Relaxed structures from a DFT study of these cases:
- Al on Si's site with added H near the interface of nitrided SiO2 on the polar faces of 4H-SiC
- Al on Si's site near the interface of nitrided SiO2 on the polar faces of 4H-SiC

They can include metastable forms and reference structures, such as a clean host or a free molecule. Learned potentials proposed many of the starting structures, and made any amorphous part.

A periodic cell (AlC83H4N13O62Si121, charge -1, net moment 1 μB), relaxed in r2SCAN:
284
Lattice="11.0972 0 0 -0.4268 11.089 0 -0.4669 -0.38 26.8402" pbc="T T T"
C 7.988 0.702 0.542
C 2.027 2.059 0.714
C 3.286 7.287 0.694
C 0.208 7.948 0.686
C 10.13 2.94 0.796
C 6.34 6.515 0.754
N 5.005 1.376 0.92
C 1.215 5.057 0.861
N 8.376 8.785 0.884
N 5.406 9.564 0.863
N 2.45 10.248 0.939
N 10.544 10.97 0.895
N 7.095 3.608 0.967
N 4.193 4.283 0.969
N 9.251 5.823 1.001
Si 9.731 1.134 1.312
Si 5.027 7.852 1.284
Si 1.994 8.55 1.335
Si 10.047 9.288 1.3
Si 7.104 10.006 1.257
Si 1.577 0.323 1.365
Si 6.681 1.902 1.352
Si 3.759 2.587 1.366
Si 0.764 3.332 1.429
Si 8.776 4.136 1.433
Si 5.842 4.776 1.437
Si 2.944 5.513 1.429
Si 8.049 7.075 1.405
Si 4.139 10.757 1.365
Si -0.158 6.249 1.467
C 1.579 0.377 3.248
C 9.685 1.133 3.211
C 6.711 1.855 3.238
C 4.994 7.771 3.196
C 1.993 8.495 3.228
C 10.127 9.238 3.209
C 7.13 10.028 3.181
C 4.143 10.732 3.247
C 3.713 2.589 3.257
C 0.746 3.332 3.291
C 8.831 4.087 3.295
C 5.856 4.827 3.299
C 2.883 5.561 3.292
C -0.118 6.286 3.313
C 7.981 7.055 3.276
Si 8.839 10.486 3.849
Si 6.278 0.139 3.88
Si 3.287 0.867 3.897
Si 0.302 1.602 3.891
Si 8.407 2.352 3.891
Si 5.427 3.087 3.901
Si 2.454 3.826 3.917
Si 10.547 4.56 3.925
Si 7.557 5.327 3.924
Si 4.583 6.06 3.909
Si 1.592 6.784 3.911
Si 9.692 7.536 3.908
Si 6.701 8.296 3.861
Si 3.712 9.004 3.866
Si 0.724 9.738 3.879
C 8.838 10.479 5.749
C 6.279 0.136 5.775
C 3.291 0.869 5.786
C 0.302 1.604 5.777
C 8.412 2.35 5.779
C 5.433 3.091 5.783
C 2.448 3.83 5.794
C 10.548 4.567 5.798
C 7.558 5.322 5.8
C 4.579 6.06 5.792
C 1.589 6.786 5.795
C 9.691 7.534 5.789
C 6.697 8.281 5.765
C 3.714 9.001 5.768
C 0.73 9.735 5.771
Si 1.584 0.368 6.418
Si 9.69 1.111 6.398
Si 6.707 1.858 6.418
Si 3.728 2.596 6.415
Si 0.735 3.333 6.413
Si 8.834 4.082 6.41
Si 5.852 4.82 6.423
Si 2.874 5.557 6.422
Si -0.125 6.3 6.416
Si 7.981 7.048 6.418
Si 4.996 7.782 6.418
Si 2.01 8.51 6.422
Si 10.12 9.257 6.412
Si 7.132 9.998 6.406
Si 4.145 10.727 6.415
C 1.588 0.364 8.294
C 9.687 1.11 8.268
C 6.704 1.862 8.303
C 3.735 2.6 8.283
C 0.732 3.337 8.282
C 8.828 4.089 8.278
C 5.849 4.818 8.307
C 2.876 5.552 8.299
C -0.128 6.306 8.29
C 7.983 7.044 8.305
C 4.997 7.774 8.304
C 2.012 8.505 8.307
C 10.122 9.259 8.293
C 7.133 9.993 8.294
C 4.148 10.724 8.302
Si 7.985 0.63 8.937
Si 4.992 1.363 8.943
Si 2.033 2.091 8.911
Si 10.098 2.839 8.876
Si 7.132 3.59 8.937
Si 1.16 5.082 8.911
Si 9.269 5.806 8.931
Si 6.276 6.543 8.943
Si 0.298 8.028 8.945
Si 8.42 8.772 8.94
Si 5.428 9.493 8.947
Si -0.125 -0.104 8.954
Si 4.146 4.317 8.955
Si 3.291 7.272 8.955
Si 2.442 10.224 8.973
C 2.053 2.149 10.739
C 10.084 2.846 10.725
C 10.906 -0.106 10.817
C 7.967 0.641 10.827
C 4.98 1.361 10.839
C 7.138 3.597 10.831
C 1.153 5.101 10.781
C 9.272 5.808 10.829
C 6.283 6.538 10.835
C 0.291 8.032 10.844
C 8.42 8.767 10.831
C 5.443 9.473 10.843
C 2.49 10.166 10.841
C 4.16 4.321 10.863
C 3.294 7.242 10.854
Si 0.728 3.318 11.213
Si 9.698 1.149 11.435
Si 6.684 1.871 11.439
Si 8.864 4.073 11.44
Si 7.992 7.05 11.434
Al 1.587 0.393 11.54
Si 3.683 2.597 11.472
Si 5.866 4.82 11.477
Si 2.851 5.526 11.488
Si -0.119 6.304 11.47
Si 4.995 7.744 11.484
Si 2.012 8.485 11.469
Si 10.123 9.299 11.464
Si 7.137 9.999 11.452
Si 4.15 10.702 11.454
C 0.692 3.3 12.959
C 9.665 1.209 13.325
C 6.658 1.893 13.313
C 8 7.067 13.302
C 7.147 10.01 13.345
C 3.666 2.595 13.408
C 8.889 4.086 13.367
C 5.898 4.83 13.394
C 2.832 5.482 13.421
C -0.132 6.31 13.41
C 4.987 7.71 13.409
C 2.007 8.413 13.363
C 10.138 9.326 13.389
C 4.201 10.681 13.355
C 1.774 0.212 13.568
Si 6.293 0.152 13.947
Si 8.364 2.386 13.913
Si 2.186 3.75 13.925
Si -0.386 4.502 13.895
Si 7.645 5.35 13.929
Si 3.706 8.959 13.927
Si 8.836 10.579 13.948
Si 3.414 0.833 14.032
Si 5.401 3.129 13.993
Si 4.551 5.958 14.047
Si 9.674 7.612 13.951
Si 6.709 8.271 13.967
Si 1.58 6.701 14.075
Si 0.778 9.64 14.069
Si 0.104 2.067 14.215
H 1.143 0.745 14.393
C 0.701 3.654 15.274
H 6.712 8.265 15.449
O 8.393 2.219 15.564
O 7.911 5.488 15.552
O 3.505 8.895 15.556
O 8.593 10.756 15.592
N 6.346 0.411 15.7
O 3.703 0.946 15.664
O 4.551 5.681 15.697
N 9.508 7.793 15.673
N 5.399 3.11 15.763
N 0.769 9.38 15.832
N 1.619 6.757 15.868
Si 7.962 0.77 16.191
Si 5.11 1.467 16.307
Si 2.155 8.387 16.3
H 0.691 3.696 16.36
Si 8.936 6.368 16.445
Si 5.011 4.498 16.729
Si -0.597 8.772 16.703
O 10.273 5.478 16.787
Si 0.581 6.241 17.18
O 6.107 5.178 17.731
O 8.151 6.862 17.744
O 0.04 7.684 17.744
O 7.953 0.885 17.777
O 3.913 3.929 17.83
O 2.634 8.355 17.829
O 9.797 9.705 17.829
O 4.956 1.531 17.93
Si 6.834 6.376 18.527
O 1.143 5.638 18.611
Si 4.005 2.586 18.743
O 5.878 7.672 18.717
O 0.237 0.696 18.872
O 2.526 1.968 18.94
Si 10.001 10.477 19.225
Si 7.618 0.381 19.263
Si 2.451 8.843 19.34
O 2.009 10.398 19.285
O 6.008 10.352 19.304
Si 1.713 0.736 19.546
Si 5.499 8.862 19.748
O 8.55 10.803 19.79
O 7.425 5.836 19.929
Si 0.671 6.372 20.016
O 3.912 8.838 20.029
O 7.409 1.722 20.14
O 10.128 6.225 20.115
O 1.424 7.83 20.097
O 4.605 2.807 20.223
O -0.384 9.816 20.568
Si 8.791 5.527 20.738
O 8.909 3.896 20.842
O 6.211 8.476 21.141
O 1.469 0.84 21.162
Si 7.91 2.71 21.331
O 1.176 5.649 21.386
Si 5.118 2.613 21.737
Si 0.219 10.678 21.825
O 6.538 3.384 21.895
O 5.432 1.071 22.153
O 8.564 6.123 22.215
O 7.606 10.43 22.169
O 8.646 1.849 22.495
Si 6.608 9.215 22.504
O 10.537 0.08 22.761
O 3.981 3.116 22.755
O 1.254 9.9 22.804
Si 8.978 0.343 23
Si 1.284 5.782 22.988
O 5.318 9.815 23.265
O 2.339 6.921 23.437
O 7.337 8.157 23.439
Si 5.28 0.242 23.536
O 1.826 4.374 23.541
Si 7.725 6.603 23.486
O 6.39 5.702 23.661
O -0.106 6.128 23.728
O 3.718 0.223 23.87
Si 3.178 3.662 24.036
Si 2.033 10.357 24.158
O 8.631 0.023 24.568
O 4.584 7.317 24.678
O 6.143 0.877 24.773
O 4.192 4.682 24.776
Si 5.291 5.863 24.826
O 8.63 6.53 24.803
Si 2.986 7.521 24.785
O 2.57 9.056 24.928
O 1.503 0.132 25.122
O 2.642 2.534 25.063
Si 10.122 6.051 25.093
O -0.056 2.159 25.204
O 8.268 2.373 25.345
Si 7.604 0.87 25.514
O 9.983 4.468 25.454
Si 1.42 1.652 25.683
Si 9.734 2.912 25.822
O 2.528 6.699 26.114
O -0.291 7.147 26.112
O 6.126 5.868 26.201
H 0.794 4.682 26.612

A periodic cell (AlC83H4N13O62Si121, charge -2), relaxed in r2SCAN:
284
Lattice="11.0972 0 0 -0.4268 11.089 0 -0.4669 -0.38 26.8402" pbc="T T T"
C 7.986 0.695 0.541
C 2.027 2.051 0.712
C 3.286 7.279 0.694
C 0.207 7.938 0.686
C 10.13 2.931 0.797
C 6.339 6.506 0.755
N 5.005 1.368 0.919
C 1.215 5.048 0.861
N 8.376 8.775 0.882
N 5.405 9.554 0.862
N 2.449 10.239 0.936
N 10.543 10.96 0.894
N 7.094 3.599 0.967
N 4.194 4.275 0.968
N 9.25 5.813 0.999
Si 9.73 1.125 1.315
Si 5.027 7.842 1.288
Si 1.994 8.54 1.338
Si 10.046 9.278 1.304
Si 7.104 9.996 1.259
Si 1.577 0.314 1.366
Si 6.68 1.894 1.357
Si 3.758 2.579 1.369
Si 0.764 3.324 1.433
Si 8.776 4.127 1.438
Si 5.842 4.767 1.442
Si 2.944 5.504 1.431
Si 8.049 7.065 1.408
Si 4.139 10.747 1.367
Si -0.158 6.239 1.469
C 1.579 0.368 3.246
C 9.684 1.124 3.21
C 6.711 1.846 3.238
C 4.994 7.759 3.196
C 1.993 8.484 3.227
C 10.127 9.227 3.209
C 7.131 10.017 3.179
C 4.143 10.722 3.245
C 3.712 2.58 3.256
C 0.746 3.323 3.292
C 8.832 4.077 3.297
C 5.856 4.817 3.301
C 2.883 5.551 3.292
C -0.118 6.274 3.313
C 7.982 7.044 3.276
Si 6.279 0.129 3.881
Si 3.287 0.858 3.9
Si 0.301 1.593 3.896
Si 8.407 2.343 3.897
Si 5.426 3.078 3.906
Si 2.453 3.817 3.923
Si 10.548 4.55 3.932
Si 7.558 5.315 3.931
Si 4.582 6.049 3.916
Si 1.591 6.772 3.915
Si 9.693 7.524 3.913
Si 6.701 8.284 3.864
Si 3.712 8.994 3.868
Si 0.724 9.729 3.882
Si 8.839 10.477 3.853
C 8.84 10.47 5.748
C 6.282 0.126 5.77
C 3.292 0.86 5.783
C 0.302 1.595 5.778
C 8.412 2.341 5.779
C 5.43 3.081 5.784
C 2.446 3.819 5.798
C 10.549 4.555 5.802
C 7.56 5.309 5.804
C 4.577 6.047 5.797
C 1.589 6.772 5.794
C 9.694 7.519 5.791
C 6.698 8.267 5.762
C 3.715 8.991 5.763
C 0.731 9.726 5.768
Si 1.585 0.361 6.423
Si 9.691 1.103 6.408
Si 6.706 1.85 6.422
Si 3.726 2.585 6.425
Si 0.734 3.321 6.428
Si 8.837 4.068 6.425
Si 5.853 4.808 6.433
Si 2.87 5.544 6.437
Si -0.122 6.285 6.431
Si 7.983 7.035 6.426
Si 4.997 7.771 6.421
Si 2.01 8.497 6.42
Si 10.121 9.244 6.415
Si 7.133 9.985 6.407
Si 4.148 10.719 6.413
C 1.59 0.358 8.293
C 9.686 1.102 8.271
C 6.703 1.856 8.297
C 3.731 2.59 8.289
C 0.732 3.323 8.291
C 8.836 4.073 8.291
C 5.852 4.807 8.311
C 2.87 5.538 8.311
C -0.122 6.286 8.303
C 7.985 7.03 8.306
C 4.997 7.763 8.3
C 2.011 8.49 8.292
C 10.123 9.243 8.286
C 7.133 9.978 8.284
C 4.154 10.717 8.288
Si 7.979 0.617 8.935
Si 4.993 1.355 8.947
Si 2.027 2.087 8.935
Si 10.109 2.825 8.912
Si 9.272 5.792 8.948
Si 6.277 6.534 8.949
Si 0.301 8.014 8.948
Si 8.42 8.761 8.943
Si 5.428 9.485 8.946
Si -0.128 -0.119 8.951
Si 7.139 3.579 8.951
Si 4.149 4.307 8.965
Si 1.157 5.052 8.952
Si 3.29 7.263 8.955
Si 2.451 10.208 8.953
C -0.189 -0.127 10.795
C 7.953 0.622 10.799
C 4.981 1.359 10.835
C 2.051 2.143 10.764
C 10.098 2.825 10.763
C 7.151 3.589 10.842
C 1.15 5.056 10.833
C 9.276 5.795 10.839
C 6.284 6.532 10.837
C 3.293 7.238 10.843
C 0.295 8.018 10.839
C 8.417 8.756 10.827
C 5.438 9.466 10.835
C 2.512 10.138 10.795
C 4.169 4.317 10.862
Si 6.692 1.857 11.447
Si 0.721 3.261 11.36
Si 7.995 7.041 11.441
Si 4.145 10.7 11.448
Al 1.613 0.345 11.478
Si 9.688 1.11 11.459
Si 3.688 2.597 11.482
Si 8.885 4.058 11.474
Si 5.876 4.812 11.484
Si 2.862 5.529 11.487
Si -0.114 6.294 11.486
Si 4.993 7.742 11.483
Si 2.014 8.484 11.465
Si 10.123 9.29 11.461
Si 7.129 9.991 11.452
C 0.714 3.254 13.137
C 9.594 1.125 13.264
C 6.668 1.896 13.314
C 8.002 7.059 13.305
C 7.109 9.985 13.339
C 4.159 10.707 13.347
C 3.679 2.628 13.408
C 8.925 4.078 13.404
C 5.913 4.832 13.396
C 2.871 5.536 13.39
C -0.122 6.325 13.413
C 4.982 7.722 13.406
C 2.001 8.441 13.36
C 10.122 9.319 13.373
C 1.73 0.225 13.467
H 0.827 0.841 13.564
Si 6.27 0.156 13.933
Si 8.432 2.336 13.901
Si 2.252 3.841 13.929
Si -0.328 4.522 13.937
Si 7.664 5.336 13.937
Si 9.676 7.617 13.943
Si 3.697 8.982 13.919
Si 8.808 10.582 13.917
Si 3.339 0.873 14.011
Si 5.42 3.125 13.986
Si 4.57 5.976 14.036
Si 6.701 8.267 13.962
Si 0.753 9.685 14.048
Si 1.594 6.728 14.07
Si 0.379 2.232 14.875
C 0.956 3.991 15.375
H 6.702 8.248 15.446
O 3.668 0.962 15.646
O 8.378 2.199 15.562
O 7.896 5.503 15.565
O 3.504 8.938 15.551
O 8.551 10.716 15.575
N 6.317 0.403 15.692
O 4.554 5.686 15.689
N 9.502 7.808 15.668
N 5.392 3.108 15.762
N 0.753 9.424 15.82
N 1.632 6.819 15.859
Si 7.946 0.749 16.168
Si 5.083 1.462 16.285
Si 2.143 8.446 16.285
H 1.089 4.163 16.445
Si 8.925 6.391 16.442
Si 5.008 4.498 16.715
Si -0.601 8.794 16.688
O 10.256 5.503 16.797
Si 0.587 6.256 17.143
O 6.099 5.18 17.731
O 8.136 6.886 17.745
O 0.045 7.7 17.726
O 7.931 0.86 17.762
O 3.911 3.937 17.829
O 2.624 8.427 17.82
O 9.79 9.709 17.835
O 4.921 1.52 17.916
Si 6.824 6.38 18.517
O 1.144 5.663 18.593
Si 3.995 2.589 18.73
O 5.861 7.669 18.727
O 0.226 0.709 18.882
O 2.507 1.999 18.959
Si 7.609 0.378 19.249
Si 9.991 10.486 19.22
Si 2.44 8.872 19.338
O 6 10.349 19.324
O 2.012 10.431 19.331
Si 1.697 0.763 19.558
O 8.97 -0.274 19.796
Si 5.484 8.86 19.753
O 7.418 5.835 19.921
Si 0.664 6.393 19.989
O 3.898 8.84 20.038
O 7.402 1.725 20.127
O 10.121 6.232 20.107
O 1.412 7.852 20.088
O 4.607 2.799 20.213
O -0.395 9.827 20.571
Si 8.786 5.53 20.724
O 8.906 3.898 20.84
O 1.439 0.87 21.177
O 6.192 8.467 21.151
Si 7.907 2.708 21.317
O 1.169 5.67 21.368
Si 5.118 2.606 21.724
Si 0.209 10.689 21.823
O 6.536 3.379 21.891
O 5.434 1.066 22.15
O 8.558 6.125 22.206
O 7.6 10.419 22.17
O 8.64 1.842 22.483
Si 6.6 9.208 22.507
O 3.982 3.106 22.748
O 10.529 0.071 22.776
O 1.252 9.91 22.796
Si 8.968 0.339 22.996
Si 1.28 5.785 22.968
O 5.317 9.815 23.277
O 2.333 6.92 23.434
O 7.328 8.15 23.444
Si 5.279 0.244 23.536
O 1.827 4.373 23.512
Si 7.722 6.597 23.48
O 6.388 5.694 23.659
O -0.106 6.12 23.722
O 3.717 0.226 23.869
Si 3.172 3.659 24.02
Si 2.032 10.358 24.151
O 8.619 0.021 24.564
O 4.58 7.312 24.671
O 6.137 0.883 24.775
O 4.184 4.679 24.764
Si 5.286 5.857 24.822
O 8.63 6.519 24.796
Si 2.983 7.518 24.78
O 2.57 9.055 24.917
O 1.504 0.129 25.12
O 2.63 2.538 25.053
Si 10.123 6.043 25.088
O -0.06 2.151 25.204
O 8.267 2.37 25.345
Si 7.598 0.868 25.516
O 9.984 4.46 25.451
Si 1.418 1.649 25.682
Si 9.732 2.905 25.825
O 2.527 6.698 26.112
O -0.294 7.139 26.109
O 6.117 5.86 26.199
H 0.794 4.673 26.611

A periodic cell (AlC83H4N13O62Si121), relaxed in r2SCAN:
284
Lattice="11.0972 0 0 -0.4268 11.089 0 -0.4669 -0.38 26.8402" pbc="T T T"
C 7.986 0.703 0.543
C 2.025 2.06 0.714
C 3.285 7.29 0.694
C 0.207 7.95 0.686
C 10.128 2.941 0.796
C 6.34 6.518 0.754
N 5.005 1.379 0.922
C 1.214 5.06 0.863
N 8.374 8.788 0.887
N 5.405 9.568 0.865
N 2.449 10.252 0.941
N 10.543 10.972 0.898
N 7.094 3.61 0.968
N 4.192 4.286 0.971
N 9.249 5.826 1.005
Si 9.728 1.137 1.308
Si 6.681 1.904 1.348
Si 5.026 7.855 1.279
Si 1.993 8.553 1.332
Si 10.046 9.29 1.296
Si 7.104 10.009 1.253
Si 1.576 0.326 1.361
Si 3.756 2.59 1.361
Si 0.762 3.333 1.425
Si 8.775 4.137 1.429
Si 5.841 4.779 1.433
Si 2.943 5.516 1.425
Si 8.048 7.078 1.403
Si 4.138 10.76 1.36
Si -0.16 6.252 1.465
C 9.683 1.135 3.213
C 6.71 1.858 3.239
C 4.992 7.774 3.196
C 1.991 8.499 3.23
C 10.125 9.241 3.211
C 7.129 10.03 3.184
C 4.141 10.735 3.248
C 1.577 0.38 3.251
C 3.712 2.593 3.257
C 0.744 3.335 3.292
C 8.83 4.089 3.296
C 5.855 4.831 3.298
C 2.881 5.565 3.292
C -0.121 6.29 3.316
C 7.98 7.059 3.278
Si 8.837 10.489 3.846
Si 6.277 0.142 3.874
Si 3.286 0.871 3.89
Si 0.299 1.606 3.886
Si 8.407 2.354 3.888
Si 5.427 3.092 3.893
Si 2.452 3.831 3.91
Si 10.545 4.564 3.919
Si 7.556 5.33 3.919
Si 4.582 6.064 3.903
Si 1.59 6.787 3.906
Si 9.69 7.542 3.906
Si 6.698 8.299 3.858
Si 3.709 9.007 3.862
Si 0.721 9.741 3.875
C 6.277 0.14 5.775
C 3.29 0.875 5.786
C 0.3 1.608 5.78
C 8.413 2.351 5.784
C 5.435 3.096 5.779
C 2.446 3.836 5.792
C 10.545 4.572 5.797
C 7.556 5.326 5.799
C 4.578 6.064 5.791
C 1.586 6.791 5.795
C 9.688 7.542 5.795
C 6.693 8.284 5.768
C 3.71 9.005 5.77
C 0.727 9.739 5.776
C 8.836 10.482 5.755
Si 1.584 0.373 6.403
Si 9.69 1.111 6.396
Si 6.705 1.862 6.41
Si 3.732 2.604 6.401
Si 0.733 3.34 6.403
Si 8.832 4.087 6.403
Si 5.851 4.825 6.416
Si 2.874 5.563 6.413
Si -0.129 6.306 6.409
Si 7.977 7.051 6.414
Si 4.992 7.785 6.415
Si 2.007 8.512 6.419
Si 10.117 9.263 6.413
Si 7.127 10 6.401
Si 4.144 10.73 6.407
C 1.597 0.373 8.295
C 9.692 1.104 8.285
C 6.703 1.866 8.3
C 3.742 2.61 8.272
C 0.73 3.345 8.279
C 8.824 4.092 8.277
C 5.848 4.824 8.305
C 2.875 5.562 8.294
C -0.137 6.313 8.286
C 7.979 7.046 8.307
C 4.99 7.778 8.309
C 2.004 8.508 8.314
C 10.12 9.271 8.318
C 7.126 9.995 8.298
C 4.147 10.729 8.299
Si -0.099 -0.093 8.928
Si 7.974 0.63 8.928
Si 4.992 1.368 8.934
Si 2.045 2.107 8.879
Si 10.092 2.845 8.865
Si 7.127 3.595 8.934
Si 4.146 4.33 8.945
Si 1.159 5.099 8.893
Si 9.264 5.807 8.931
Si 6.269 6.547 8.943
Si 8.405 8.77 8.937
Si 5.42 9.495 8.945
Si 3.284 7.277 8.959
Si 0.293 8.024 8.951
Si 2.448 10.225 8.956
C 2.069 2.18 10.704
C 10.075 2.839 10.716
C 10.82 -0.14 10.844
C 7.929 0.637 10.825
C 4.971 1.367 10.835
C 7.13 3.598 10.831
C 1.151 5.118 10.757
C 9.263 5.803 10.835
C 6.266 6.541 10.84
C 8.381 8.751 10.832
C 5.427 9.473 10.848
C 2.498 10.157 10.829
C 4.158 4.344 10.858
C 3.274 7.256 10.867
C 0.273 8.021 10.861
Si 0.73 3.344 11.158
Si 9.603 1.176 11.432
Si 6.665 1.88 11.447
Si 8.856 4.069 11.442
Si 7.969 7.032 11.444
Si 3.705 2.633 11.46
Si 5.862 4.828 11.483
Si 2.839 5.538 11.493
Si -0.127 6.279 11.493
Si 4.978 7.746 11.496
Si 1.989 8.493 11.491
Si 10.059 9.21 11.481
Si 7.109 9.991 11.462
Si 4.158 10.707 11.464
Al 1.86 0.482 11.572
H 0.241 0.065 11.796
C 0.728 3.322 12.885
C 9.713 1.172 13.328
C 6.675 1.886 13.318
C 7.991 7.056 13.31
C 7.106 10.008 13.349
C 3.681 2.612 13.388
C 8.894 4.053 13.362
C 5.899 4.834 13.399
C 2.819 5.504 13.434
C -0.135 6.254 13.448
C 4.962 7.723 13.421
C 1.962 8.488 13.382
C 10.108 9.309 13.39
C 4.132 10.715 13.369
C 1.592 0.423 13.625
Si 0.358 1.842 13.928
Si 8.399 2.362 13.934
Si 2.204 3.74 13.903
Si -0.38 4.385 13.909
Si 7.654 5.33 13.936
Si 3.677 8.983 13.942
Si 8.8 10.552 13.948
Si 6.252 0.162 13.96
Si 5.417 3.131 14.002
Si 9.671 7.58 13.972
Si 6.691 8.262 13.98
Si 3.333 0.891 14.068
Si 4.545 5.964 14.062
Si 1.561 6.732 14.091
Si 0.719 9.748 14.103
C 0.716 3.32 15.209
H 6.704 8.259 15.461
O 8.4 2.193 15.574
O 7.943 5.449 15.552
O 3.481 8.936 15.567
O 8.573 10.74 15.587
N 6.322 0.412 15.706
O 3.674 0.98 15.682
O 4.55 5.684 15.705
N 9.498 7.77 15.684
N 5.396 3.114 15.765
N 0.73 9.406 15.847
N 1.628 6.783 15.874
Si 7.944 0.754 16.205
Si 5.095 1.478 16.323
H 0.697 3.302 16.298
Si 2.131 8.423 16.311
Si 8.982 6.313 16.445
Si 5.014 4.502 16.742
O 10.351 5.436 16.716
Si -0.627 8.763 16.722
Si 0.608 6.244 17.191
O 6.121 5.177 17.728
O 0.023 7.669 17.746
O 7.939 0.868 17.784
O 3.915 3.933 17.835
O 8.226 6.768 17.77
O 2.598 8.398 17.837
O 9.748 9.678 17.847
O 4.954 1.539 17.941
Si 6.875 6.351 18.538
O 1.16 5.644 18.617
O 5.96 7.681 18.696
O 0.29 0.641 18.824
Si 4.009 2.597 18.764
O 2.533 1.974 18.962
Si 10.012 10.469 19.228
Si 7.629 0.39 19.288
O 6.037 10.343 19.332
Si 2.474 8.842 19.37
O 2.079 10.409 19.373
Si 1.732 0.731 19.566
Si 5.542 8.84 19.749
O 9.012 -0.229 19.81
O 7.432 5.812 19.949
Si 0.683 6.369 20.032
O 3.953 8.776 20.008
O 7.408 1.74 20.145
O 10.141 6.216 20.124
O 1.437 7.827 20.106
O 4.62 2.83 20.233
O -0.373 9.803 20.565
Si 8.805 5.522 20.76
O 8.927 3.894 20.872
O 6.237 8.445 21.148
O 1.424 0.86 21.167
Si 7.919 2.711 21.349
O 1.191 5.641 21.395
Si 5.127 2.623 21.75
Si 0.213 10.672 21.829
O 6.549 3.386 21.917
O 5.433 1.075 22.151
O 8.574 6.142 22.225
O 7.595 10.426 22.166
O 8.653 1.836 22.503
Si 6.606 9.205 22.509
O 10.529 0.045 22.773
O 3.986 3.122 22.764
O 1.265 9.904 22.796
Si 8.974 0.328 23.004
Si 1.292 5.78 22.998
O 5.304 9.809 23.247
O 2.346 6.921 23.441
Si 5.278 0.239 23.529
Si 7.727 6.611 23.497
O 7.333 8.165 23.463
O 1.829 4.374 23.558
O 6.394 5.706 23.664
O -0.1 6.129 23.731
O 3.717 0.229 23.87
Si 3.184 3.664 24.047
Si 2.036 10.358 24.156
O 8.627 0.011 24.572
O 4.588 7.32 24.694
O 6.141 0.867 24.771
O 4.198 4.683 24.789
Si 5.295 5.865 24.829
O 8.633 6.532 24.814
Si 2.99 7.524 24.787
O 2.572 9.06 24.93
O 1.503 0.131 25.122
O 2.649 2.533 25.073
Si 10.125 6.051 25.093
O -0.055 2.158 25.205
O 8.268 2.369 25.345
Si 7.601 0.865 25.509
O 9.982 4.468 25.458
Si 1.421 1.652 25.679
Si 9.733 2.911 25.817
O 2.523 6.703 26.117
O -0.289 7.147 26.116
O 6.134 5.869 26.205
H 0.791 4.685 26.613
